Relaxed structures from a DFT study of the aqueous oxidation of the In-P bond of In(OH)2(H2O)-PH2 (a cluster model of InP) by H2O2; 3 further explicit waters, multistep oxidation

They can include metastable forms and fragments. Learned potentials proposed many of the starting structures.

The reactants' complex (14 H, 1 In, 8 O and 1 P atoms, singlet), relaxed in B3LYP-D4 in a continuum of water:
24
pbc="F F F"
O -1.015 -0.845 0.855
In 0.698 0.378 1.053
O 1.115 0.892 -0.952
O 1.953 -1.598 0.653
P 1.972 1.028 3.114
O -1.694 -0.518 -1.593
O -0.434 -0.647 -2.29
O 0.712 -2.924 -1.322
O -2.117 2.159 -1.299
O -0.771 2.235 1.019
H -0.795 -1.767 1.056
H 0.92 1.829 -1.105
H 1.562 -2.126 -0.099
H 2.868 -1.406 0.395
H 0.861 1.693 3.702
H 1.708 -0.209 3.765
H -1.449 -0.726 -0.612
H 0.182 0.028 -1.808
H 1.28 -3.322 -2
H 0.275 -2.152 -1.765
H -2.038 1.187 -1.48
H -3.069 2.333 -1.247
H -1.335 2.245 0.194
H -1.389 2.233 1.767

The products' complex (14 H, 1 In, 8 O and 1 P atoms, singlet), relaxed in B3LYP-D4 in a continuum of water:
24
pbc="F F F"
O -1.654 2.618 1.372
In -0.381 -0.812 2.28
O -0.013 -2.538 0.341
O 1.855 -0.98 2.429
P -2.466 -0.176 -1.28
O -2.41 1.342 -1.757
O 1.255 0.221 -1.428
O 2.592 -1.646 0.079
O 0.901 2.215 0.389
O -1.279 -1.014 -1.638
H -1.907 1.778 1.784
H -0.489 -2.08 -0.386
H 2.426 -1.35 1.048
H 2.23 -0.184 2.836
H -2.639 0.002 0.095
H -3.657 -0.701 -1.803
H 1.212 3.024 -0.045
H -2.437 1.488 -2.721
H 3.457 -2.08 0.048
H -0.754 2.444 1.006
H 1.022 1.498 -0.287
H 0.385 -0.218 -1.536
H 0.94 -2.404 0.136
H 1.813 -0.445 -0.962

An intermediate (14 H, 1 In, 8 O and 1 P atoms, singlet), relaxed in B3LYP-D4 in a continuum of water:
24
pbc="F F F"
O 1.633 1.954 -2.24
In 0.683 0.747 -0.863
O 1.318 -1.191 -1.995
O 0.3 2.697 0.396
P -1.766 0.025 -0.711
O -2.205 -0.255 0.737
O -1.3 1.758 2.33
O 0.294 -3.168 -0.538
O 0.014 -1.707 1.733
O 1.806 0.064 0.769
H 1.874 1.425 -3.016
H 2.283 -1.283 -2.047
H -0.318 2.453 1.143
H -0.157 3.385 -0.114
H -2.608 0.983 -1.323
H -2.003 -1.095 -1.54
H -1.705 1.01 1.817
H -2.042 2.325 2.587
H 0.879 -3.922 -0.371
H 0.992 -1.988 -1.481
H -0.829 -1.249 1.522
H 0.186 -2.716 0.343
H 0.713 -1.044 1.474
H 1.961 0.794 1.388

An intermediate (14 H, 1 In, 8 O and 1 P atoms, singlet), relaxed in B3LYP-D4 in a continuum of water:
24
pbc="F F F"
O -1.706 0.414 -3.012
In 0.111 -0.302 0.165
O -1.824 -0.593 -0.567
O 1.25 -2.049 0.172
P 1.042 2.036 0.58
O 0.834 0.009 -2.067
O -0.621 -0.767 2.324
O -1.093 1.582 3.457
O 1.781 -2.537 -2.371
O 0.747 2.73 1.911
H -1.964 1.348 -3.02
H -2.482 -0.304 0.083
H -0.812 1.647 4.382
H 0.855 -2.71 0.76
H 0.617 2.819 -0.52
H 2.432 1.985 0.32
H 1.163 -0.87 -2.383
H 1.577 -2.513 -1.39
H -0.815 0.081 2.826
H 0.011 0.203 -2.584
H 1.134 -3.147 -2.754
H -0.401 2.075 2.932
H -1.899 0.092 -2.082
H 0.062 -1.228 2.838

An intermediate (14 H, 1 In, 8 O and 1 P atoms, singlet), relaxed in B3LYP-D4 in a continuum of water:
24
pbc="F F F"
O -1.697 0.412 -3.061
In -0.178 -0.46 0.321
O -1.962 -0.77 -0.724
O 1.216 -2.014 0.309
P 0.758 1.965 0.382
O 0.752 0.02 -1.881
O -0.936 -0.629 2.309
O -0.465 1.549 3.602
O 1.926 -2.441 -2.19
O 0.579 2.848 1.698
H -1.955 1.344 -3.013
H -2.719 -0.664 -0.129
H 0.184 1.375 4.301
H 0.969 -2.694 0.953
H 0.232 2.742 -0.666
H 2.131 1.994 0.071
H 1.171 -0.818 -2.197
H 1.664 -2.441 -1.222
H -0.644 0.646 3.154
H -0.024 0.193 -2.469
H 1.347 -3.093 -2.614
H 0.167 2.336 2.506
H -1.948 0.018 -2.172
H -0.566 -1.418 2.733

An intermediate (14 H, 1 In, 8 O and 1 P atoms, singlet), relaxed in B3LYP-D4 in a continuum of water:
24
pbc="F F F"
O -0.473 -0.379 1.484
In 1.19 0.242 0.337
O -0.097 2.128 -0.209
O 1.991 -2.041 0.444
P 3.273 1.383 1.135
O 0.4 -1.864 -1.699
O 0.732 -0.448 -1.661
O -1.78 1.888 1.935
O -1.205 1.145 -2.516
O -1.931 -1.619 -0.376
H -0.206 -0.963 2.21
H -0.778 2.21 0.506
H 1.457 -2.348 -0.33
H 1.644 -2.527 1.21
H 3.228 2.359 0.101
H 4.128 0.507 0.412
H -2.305 -2.442 -0.028
H -0.534 0.438 -2.289
H -1.381 0.972 1.889
H -2.715 1.773 1.709
H -2.067 0.742 -2.331
H -0.604 1.917 -1.034
H -0.513 -1.88 -1.294
H -1.455 -1.194 0.395

An intermediate (14 H, 1 In, 8 O and 1 P atoms, singlet), relaxed in B3LYP-D4 in a continuum of water:
24
pbc="F F F"
O -1.272 0.614 2.038
In 0.202 0.952 0.609
O 1.535 2.443 1.204
O 1.367 -0.765 0.693
P -0.844 1.493 -1.689
O 0.76 -2.482 -1.191
O -1.863 0.434 -2.255
O -2.611 -1.54 1.275
O -1.831 -1.801 -1.272
O 3.8 0.977 0.967
H -1.876 1.372 2.085
H 1.473 3.214 0.619
H 1.07 -1.818 -0.498
H 2.292 -0.461 0.764
H 0.142 1.731 -2.668
H -1.521 2.726 -1.663
H 1.201 -2.221 -2.014
H -1.847 -0.572 -1.799
H -2.117 -0.73 1.607
H -2.323 -2.268 1.845
H -0.877 -2.097 -1.261
H -2.114 -1.743 -0.315
H 4.221 0.94 1.839
H 3.033 1.602 1.079

A reactant or product on its own (6 H, 1 In, 4 O and 1 P atoms, singlet), relaxed in B3LYP-D4 in a continuum of water:
12
pbc="F F F"
O 0.338 1.52 -2.396
In 0.234 0.112 -0.934
O 1.482 -1.504 -0.881
O 0.951 1.245 0.884
O -1.698 -0.227 -0.286
P -2.165 -0.99 1.072
H 1.151 1.39 -2.909
H 1.113 -2.162 -0.27
H 0.525 0.934 1.703
H 0.772 2.201 0.842
H -1.367 -0.362 2.085
H -1.336 -2.158 1.089
